Relaxed structures: I4/mcm Mo5Ge3(101) on P6/mmm SrAg5(11-21)

1 cell of Mo5Ge3(101) on 1 of SrAg5(11-21), with [11-1] along [1-213]; the film is strained by +0.4% and −2.5% in the plane and +1.3% along its normal. The learned potential PET-MAD placed the film on the substrate, for up to three pairs of terminations. DFT then relaxed up to 6 Å on each side of the interface, with the rest of the substrate held and the rest of the film rigid, and the same atoms of each slab alone.

The interface (25 Ag, 18 Ge, 30 Mo and 5 Sr atoms), relaxed in r2SCAN+rVV10:
78
Lattice="7.2896 0 0 -0.6115 7.264 0 0 0 38.4" pbc="T T F"
Ag 0.46 6.276 7.022
Ag 3.197 0.409 7.926
Ag 0.651 1.592 7.915
Ag 6.536 4.04 7.925
Ag 5.145 6.479 7.916
Sr 2.824 4.104 7.952
Ag 5.384 1.748 9.082
Ag 2.873 1.853 10.323
Ag 0.322 3.024 10.316
Ag 5.075 4.246 10.324
Sr 0.039 6.669 10.308
Ag 3.69 6.688 10.317
Ag 2.531 4.372 11.506
Ag 1.419 2.046 12.705
Sr 5.064 2.046 12.705
Ag 0 4.468 12.705
Ag 4.758 5.678 12.705
Ag 2.226 6.889 12.705
Ag -0.317 7.007 13.911
Ag 4.419 7.094 15.036
Ag 2.534 1.085 15.099
Ag 0.042 2.319 15.111
Ag 5.794 4.67 15.131
Sr 2.183 4.738 15.163
Ag 4.85 2.256 16.367
Ag 2.923 7.149 17.394
Sr 7.19 0.082 17.497
Ag 2.361 2.556 17.52
Ag -0.141 3.905 17.452
Ag 4.394 4.658 17.65
Mo 1.811 5.072 19.264
Ge 5.636 2.54 19.41
Ge 4.208 6.269 19.657
Mo 0.891 2.619 19.835
Mo 3.459 1.224 19.929
Mo 6.49 4.962 20.141
Ge 0.608 7.186 20.231
Mo 3.583 3.718 20.6
Mo 6.25 0.638 21.343
Ge 1.303 4.37 21.765
Mo 2.583 6.587 22.012
Mo 1.606 1.818 22.051
Ge 4.895 5.491 22.067
Mo 6.28 3.185 22.192
Ge 4.203 1.699 22.461
Mo 0.074 6.314 22.849
Mo 3.354 3.87 23.561
Ge 7.128 1.229 23.944
Mo 2.417 1.104 24.319
Ge 5.749 4.748 24.299
Mo 4.444 7.032 24.253
Mo 0.823 3.604 24.399
Ge 2.137 5.799 24.677
Mo 5.095 2.28 25.091
Mo -0.084 6.467 25.773
Ge 2.869 2.946 26.183
Mo 3.207 0.37 26.546
Mo 4.196 5.145 26.462
Mo 0.589 1.749 26.612
Ge 6.551 4.001 26.551
Ge 5.797 0.257 26.914
Mo 1.632 4.883 27.317
Mo 4.952 2.411 28.02
Ge 0.777 7.059 28.372
Mo 5.989 5.519 28.644
Ge 0.126 3.216 28.775
Mo 3.397 6.942 28.826
Mo 2.438 2.134 28.931
Ge 3.676 4.386 28.981
Mo 6.693 0.846 29.587
Mo 1.393 4.999 30.191
Mo 5.779 3.747 30.63
Ge 4.503 1.425 30.841
Mo 2.115 0.427 30.876
Mo 4.075 6.009 30.999
Mo 3.077 3.52 31.341
Ge 6.638 6.143 31.33
Ge 0.65 2.53 31.42

The strained slab of I4/mcm Mo5Ge3(101) alone (18 Ge and 30 Mo atoms), relaxed in r2SCAN+rVV10:
48
Lattice="7.2896 0 0 -0.6115 7.264 0 0 0 25.6" pbc="T T F"
Ge 5.667 2.574 6.849
Mo 1.86 5.102 6.787
Ge 4.236 6.261 6.896
Mo 0.95 2.716 7.129
Mo 3.447 1.203 7.35
Ge 0.511 7.257 7.324
Mo 6.488 4.979 7.587
Mo 3.615 3.771 7.997
Mo 6.257 0.623 8.684
Ge 1.298 4.321 9.185
Mo 1.586 1.774 9.348
Mo 2.513 6.57 9.31
Ge 4.861 5.554 9.435
Mo 6.267 3.229 9.555
Ge 4.196 1.694 9.822
Mo 0.101 6.339 10.195
Mo 3.365 3.873 10.931
Ge 7.122 1.247 11.286
Mo 4.433 7.057 11.614
Mo 2.404 1.118 11.666
Ge 5.749 4.776 11.656
Mo 0.82 3.608 11.786
Ge 2.13 5.811 12.036
Mo 5.088 2.292 12.45
Mo -0.091 6.48 13.131
Ge 2.862 2.958 13.542
Mo 4.188 5.157 13.821
Mo 3.2 0.382 13.905
Ge 6.543 4.013 13.91
Mo 0.581 1.761 13.971
Ge 5.79 0.269 14.273
Mo 1.625 4.895 14.675
Mo 4.944 2.423 15.378
Ge 0.769 7.071 15.731
Mo 5.981 5.532 16.003
Ge 0.118 3.228 16.134
Mo 3.389 6.954 16.185
Mo 2.431 2.147 16.29
Ge 3.668 4.398 16.34
Mo 6.685 0.858 16.946
Mo 1.386 5.011 17.55
Mo 5.771 3.759 17.989
Mo 2.108 0.439 18.235
Ge 4.496 1.437 18.2
Mo 4.067 6.021 18.358
Mo 3.07 3.532 18.7
Ge 6.631 6.155 18.688
Ge 0.642 2.542 18.779

The interface (25 Ag, 18 Ge, 30 Mo and 5 Sr atoms), relaxed in r2SCAN+rVV10:
78
Lattice="7.2896 0 0 -0.6115 7.264 0 0 0 38.4" pbc="T T F"
Ag 0.46 6.276 6.899
Ag 3.197 0.409 7.803
Ag 0.651 1.592 7.792
Ag 6.536 4.04 7.802
Sr 2.824 4.104 7.828
Ag 5.145 6.479 7.793
Ag 5.384 1.748 8.959
Ag 2.873 1.853 10.2
Ag 0.322 3.024 10.192
Ag 5.075 4.246 10.201
Sr 0.039 6.669 10.185
Ag 3.69 6.688 10.194
Ag 2.531 4.372 11.383
Ag 1.419 2.046 12.582
Sr 5.064 2.046 12.582
Ag 0 4.468 12.582
Ag 4.758 5.678 12.582
Ag 2.226 6.889 12.582
Ag -0.336 6.998 13.788
Ag 4.386 7.119 14.934
Ag 2.505 1.052 14.966
Ag 0.019 2.325 14.968
Ag 5.758 4.675 14.996
Sr 2.249 4.691 15.096
Ag 4.84 2.292 16.34
Sr 7.223 0.052 17.32
Ag -0.262 3.821 17.292
Ag 2.942 7.162 17.327
Ag 2.327 2.411 17.402
Ag 4.462 4.811 17.655
Mo 1.887 4.625 18.984
Mo 5.047 1.991 19.315
Ge 0.238 2.766 19.614
Ge 1.242 6.889 19.791
Mo 3.798 6.772 19.902
Mo 6.527 5.206 20.06
Mo 2.723 2.023 20.274
Ge 4.152 4.193 20.333
Mo 7.034 0.54 20.862
Mo 1.866 4.799 21.56
Ge 4.789 1.26 21.904
Ge 1.106 2.362 22.21
Mo 6.102 3.459 22.151
Mo 4.5 5.987 22.214
Mo 2.506 0.082 22.41
Ge -0.196 5.838 22.64
Mo 3.588 3.201 22.99
Mo 6.856 0.746 23.776
Ge 2.733 5.358 24.138
Mo 0.63 3.889 24.399
Ge 1.964 1.624 24.486
Mo 5.311 5.257 24.486
Mo 4.323 0.482 24.577
Ge 5.646 2.679 24.856
Mo 0.703 6.424 25.27
Mo 3.424 3.347 25.951
Ge 5.766 7.089 26.361
Mo 0.39 2.047 26.639
Ge 2.746 0.891 26.706
Mo 6.086 4.521 26.688
Mo 3.475 5.907 26.773
Ge 1.393 4.434 27.076
Mo 5.157 1.763 27.509
Mo 0.503 6.601 28.195
Ge 4.237 3.94 28.523
Mo 2.181 2.4 28.819
Ge 3.582 0.083 28.9
Mo 6.912 3.815 28.944
Mo 5.266 6.271 29.008
Ge 7.171 1.181 29.544
Mo 2.227 4.993 29.777
Mo 4.835 1.915 30.229
Mo 2.132 0.724 30.808
Ge 0.023 5.804 30.884
Mo 5.043 4.455 30.994
Mo 0.382 3.165 31.097
Ge 3.774 6.708 31.35
Ge 2.893 3.073 31.545

The strained slab of I4/mcm Mo5Ge3(101) alone (18 Ge and 30 Mo atoms), relaxed in r2SCAN+rVV10:
48
Lattice="7.2896 0 0 -0.6115 7.264 0 0 0 25.6" pbc="T T F"
Mo 1.86 4.632 6.583
Mo 5.144 1.839 6.939
Ge 0.237 2.781 6.872
Ge 1.163 7.03 6.958
Mo 3.698 6.789 7.441
Ge 4.214 4.207 7.479
Mo 6.516 5.335 7.61
Mo 2.685 2.077 7.769
Mo 7.048 0.581 8.303
Mo 1.891 4.818 8.982
Ge 4.775 1.249 9.426
Mo 6.041 3.492 9.575
Ge 1.062 2.408 9.667
Mo 4.439 5.943 9.661
Mo 2.484 0.139 9.876
Ge -0.201 5.854 10.111
Mo 3.573 3.215 10.473
Mo 6.829 0.764 11.23
Ge 2.703 5.37 11.607
Mo 0.602 3.901 11.868
Mo 4.294 0.493 12.045
Ge 1.936 1.636 11.954
Mo 5.282 5.268 11.954
Ge 5.617 2.691 12.324
Mo 0.674 6.436 12.738
Mo 3.396 3.359 13.419
Ge 5.737 7.101 13.83
Mo 0.362 2.059 14.107
Ge 2.717 0.903 14.175
Mo 6.057 4.533 14.157
Mo 3.446 5.919 14.241
Ge 1.364 4.445 14.545
Mo 5.128 1.775 14.978
Mo 0.474 6.612 15.663
Ge 4.208 3.952 15.992
Mo 2.152 2.411 16.288
Ge 3.554 0.095 16.369
Mo 6.883 3.827 16.412
Mo 5.237 6.283 16.476
Ge 7.142 1.193 17.012
Mo 2.199 5.005 17.246
Mo 4.806 1.927 17.697
Mo 2.103 0.736 18.277
Ge -0.006 5.816 18.353
Mo 5.014 4.467 18.463
Mo 0.353 3.177 18.565
Ge 3.745 6.72 18.818
Ge 2.865 3.084 19.014

The interface (25 Ag, 18 Ge, 30 Mo and 5 Sr atoms), relaxed in r2SCAN+rVV10:
78
Lattice="7.2896 0 0 -0.6115 7.264 0 0 0 38.4" pbc="T T F"
Ag 0.762 3.921 7.201
Ag 2.831 6.175 7.2
Ag 2.122 1.526 7.252
Sr 5.647 1.509 7.3
Ag 5.332 5.024 7.252
Ag 0.314 6.411 8.367
Ag 3.176 0.422 9.583
Ag 0.634 1.624 9.626
Sr 2.864 4.07 9.619
Ag 6.523 4.063 9.583
Ag 5.114 6.496 9.627
Ag 5.368 1.765 10.792
Ag 2.838 1.859 11.995
Ag 0.306 3.07 11.995
Ag 5.064 4.28 11.995
Sr 0 6.702 11.995
Ag 3.645 6.702 11.995
Ag 2.513 4.402 13.194
Ag -0.039 4.493 14.318
Ag 1.35 2.092 14.44
Ag 4.742 5.72 14.388
Ag 2.256 6.962 14.398
Sr 5.016 2.121 14.471
Ag -0.285 6.983 15.56
Ag 5.867 4.654 16.705
Ag 2.574 1.143 16.769
Sr 2.084 4.718 16.844
Ag 4.516 7.143 16.831
Ag -0.075 2.067 17
Ag 4.599 2.514 18.057
Ge 0.535 7.181 18.767
Ge 6.971 3.685 19.017
Mo 3.069 7.249 19.204
Mo 5.626 5.939 19.266
Mo 1.968 2.329 19.498
Ge 3.442 4.535 19.564
Mo 6.49 1.146 20.043
Mo 1.222 5.309 20.696
Ge 4.176 1.797 20.985
Ge 0.475 2.929 21.435
Mo 5.477 4.013 21.361
Mo 3.841 6.494 21.397
Mo 1.857 0.621 21.537
Ge 6.465 6.386 21.799
Mo 2.974 3.712 22.156
Mo 6.219 1.27 22.921
Ge 2.095 5.892 23.297
Ge 1.328 2.155 23.647
Mo 0.029 4.441 23.599
Mo 3.689 1.02 23.711
Mo 4.669 5.776 23.657
Ge 5.011 3.218 24.02
Mo 0.045 6.952 24.431
Mo 2.767 3.876 25.113
Ge 5.72 0.354 25.523
Mo 7.046 2.553 25.802
Ge 2.112 1.409 25.891
Mo 5.446 5.042 25.886
Mo 2.836 6.409 25.98
Ge 0.73 4.929 26.215
Mo 4.491 2.289 26.645
Mo -0.088 7.081 27.351
Ge 3.634 4.442 27.727
Mo 1.539 2.921 27.986
Ge 2.98 0.654 28.181
Mo 6.258 4.333 28.157
Mo 4.633 6.801 28.225
Ge 6.538 1.766 28.347
Mo 1.592 5.496 28.849
Mo 4.318 2.468 29.532
Mo 1.336 1.066 30.038
Mo 4.127 5.221 30.247
Ge 6.564 6.079 30.171
Mo -0.193 3.477 30.335
Mo 6.021 1.016 30.764
Ge 2.325 3.343 30.855
Ge 3.635 0.431 31.186
Mo 1.577 5.692 31.255

The strained slab of I4/mcm Mo5Ge3(101) alone (18 Ge and 30 Mo atoms), relaxed in r2SCAN+rVV10:
48
Lattice="7.2896 0 0 -0.6115 7.264 0 0 0 25.6" pbc="T T F"
Ge 0.499 7.158 6.513
Ge 6.863 3.61 6.766
Mo 3.049 7.181 7.005
Ge 3.389 4.46 7.123
Mo 5.621 5.875 7.119
Mo 1.934 2.265 7.303
Mo 6.534 1.111 7.862
Mo 1.224 5.297 8.401
Ge 4.199 1.814 8.608
Mo 5.412 4.009 9.138
Mo 3.807 6.461 9.119
Ge 0.427 2.975 9.177
Mo 1.858 0.672 9.27
Ge 6.482 6.368 9.59
Mo 2.954 3.695 9.879
Mo 6.198 1.27 10.665
Ge 2.086 5.882 11.056
Ge 1.316 2.154 11.395
Mo 0.017 4.444 11.368
Mo 4.657 5.773 11.42
Mo 3.683 1.007 11.47
Ge 4.985 3.213 11.772
Mo 0.025 6.95 12.186
Mo 2.747 3.873 12.867
Ge 5.7 0.352 13.277
Ge 2.092 1.407 13.646
Mo 7.026 2.55 13.556
Mo 5.426 5.04 13.641
Mo 2.816 6.407 13.734
Ge 0.71 4.927 13.97
Mo 4.471 2.287 14.4
Mo -0.108 7.079 15.105
Ge 3.614 4.44 15.481
Mo 1.519 2.919 15.74
Ge 2.96 0.652 15.936
Mo 6.238 4.33 15.911
Mo 4.612 6.799 15.979
Ge 6.518 1.764 16.102
Mo 1.572 5.494 16.604
Mo 4.298 2.465 17.287
Mo 1.316 1.064 17.792
Ge 6.544 6.077 17.925
Mo 4.107 5.219 18.001
Mo -0.213 3.474 18.09
Mo 6.001 1.014 18.519
Ge 2.305 3.341 18.61
Ge 3.614 0.429 18.94
Mo 1.557 5.69 19.01
